Relaxed structures: SrGaAlS4

In SrGaAlS4, every Ga atom was replaced by V or In. Each began in the structure of SrGaAlS4, and the atoms and the lattice relaxed within its symmetry.

SrGaAlS4 (P4/nbm), relaxed in PBEsol:
{"group": "P4/nbm", "origin": 2, "cell": {"a": 7.362, "c": 5.915}, "sites": [["Al", "2c", 0.25, 0.75, 0], ["Ga", "2d", 0.25, 0.75, 0.5], ["S", "8m", 0.0835, 0.5835, 0.2449], ["Sr", "2a", 0.25, 0.25, 0]]}

SrGaAlS4 (P4/nbm), relaxed in r2SCAN+D3(BJ)-ATM:
{"group": "P4/nbm", "origin": 2, "cell": {"a": 7.429, "c": 5.925}, "sites": [["Al", "2c", 0.25, 0.75, 0], ["Ga", "2d", 0.25, 0.75, 0.5], ["S", "8m", 0.0861, 0.5861, 0.245], ["Sr", "2a", 0.25, 0.25, 0]]}

SrVAlS4 (P4/nbm), spin-polarized, relaxed in PBEsol:
{"group": "P4/nbm", "origin": 2, "cell": {"a": 7.338, "c": 5.967}, "sites": [["Al", "2c", 0.25, 0.75, 0], ["S", "8m", 0.0839, 0.5839, 0.2446], ["Sr", "2a", 0.25, 0.25, 0], ["V", "2d", 0.25, 0.75, 0.5]]}

SrVAlS4 (P4/nbm), spin-polarized, relaxed in r2SCAN:
{"group": "P4/nbm", "origin": 2, "cell": {"a": 7.478, "c": 6.044}, "sites": [["Al", "2c", 0.25, 0.75, 0], ["S", "8m", 0.0872, 0.5873, 0.241], ["Sr", "2a", 0.25, 0.25, 0], ["V", "2d", 0.25, 0.75, 0.5]]}

SrVAlS4 (P4/nbm), spin-polarized, relaxed in r2SCAN+D3(BJ)-ATM:
{"group": "P4/nbm", "origin": 2, "cell": {"a": 7.419, "c": 6.02}, "sites": [["Al", "2c", 0.25, 0.75, 0], ["S", "8m", 0.086, 0.586, 0.2416], ["Sr", "2a", 0.25, 0.25, 0], ["V", "2d", 0.25, 0.75, 0.5]]}

SrInAlS4 (P4/nbm), relaxed in PBEsol:
{"group": "P4/nbm", "origin": 2, "cell": {"a": 7.405, "c": 6.28}, "sites": [["Al", "2c", 0.25, 0.75, 0], ["In", "2d", 0.25, 0.75, 0.5], ["S", "8m", 0.08, 0.58, 0.2253], ["Sr", "2a", 0.25, 0.25, 0]]}

SrInAlS4 (P4/nbm), relaxed in r2SCAN:
{"group": "P4/nbm", "origin": 2, "cell": {"a": 7.524, "c": 6.324}, "sites": [["Al", "2c", 0.25, 0.75, 0], ["In", "2d", 0.25, 0.75, 0.5], ["S", "8m", 0.0837, 0.5837, 0.2249], ["Sr", "2a", 0.25, 0.25, 0]]}

SrInAlS4 (P4/nbm), relaxed in r2SCAN+D3(BJ)-ATM:
{"group": "P4/nbm", "origin": 2, "cell": {"a": 7.468, "c": 6.302}, "sites": [["Al", "2c", 0.25, 0.75, 0], ["In", "2d", 0.25, 0.75, 0.5], ["S", "8m", 0.0825, 0.5825, 0.2255], ["Sr", "2a", 0.25, 0.25, 0]]}

SrInAlS4 (P4/nbm), held on the lattice of SrGaAlS4, relaxed in HSE06:
{"group": "P4/nbm", "origin": 2, "cell": {"a": 7.491, "c": 5.957}, "sites": [["Al", "2c", 0.25, 0.75, 0], ["In", "2d", 0.25, 0.75, 0.5], ["S", "8m", 0.0796, 0.5796, 0.2267], ["Sr", "2a", 0.25, 0.25, 0]]}

SrInAlS4 (P4/nbm), held on the lattice of SrGaAlS4, relaxed in PBEsol:
{"group": "P4/nbm", "origin": 2, "cell": {"a": 7.362, "c": 5.915}, "sites": [["Al", "2c", 0.25, 0.75, 0], ["In", "2d", 0.25, 0.75, 0.5], ["S", "8m", 0.0751, 0.5751, 0.2275], ["Sr", "2a", 0.25, 0.25, 0]]}

SrInAlS4 (P4/nbm), held on the lattice of SrGaAlS4, relaxed in r2SCAN:
{"group": "P4/nbm", "origin": 2, "cell": {"a": 7.485, "c": 5.947}, "sites": [["Al", "2c", 0.25, 0.75, 0], ["In", "2d", 0.25, 0.75, 0.5], ["S", "8m", 0.079, 0.579, 0.227], ["Sr", "2a", 0.25, 0.25, 0]]}

SrInAlS4 (P4/nbm), held on the lattice of SrGaAlS4, relaxed in r2SCAN+D3(BJ)-ATM:
{"group": "P4/nbm", "origin": 2, "cell": {"a": 7.43, "c": 5.926}, "sites": [["Al", "2c", 0.25, 0.75, 0], ["In", "2d", 0.25, 0.75, 0.5], ["S", "8m", 0.0778, 0.5778, 0.2277], ["Sr", "2a", 0.25, 0.25, 0]]}
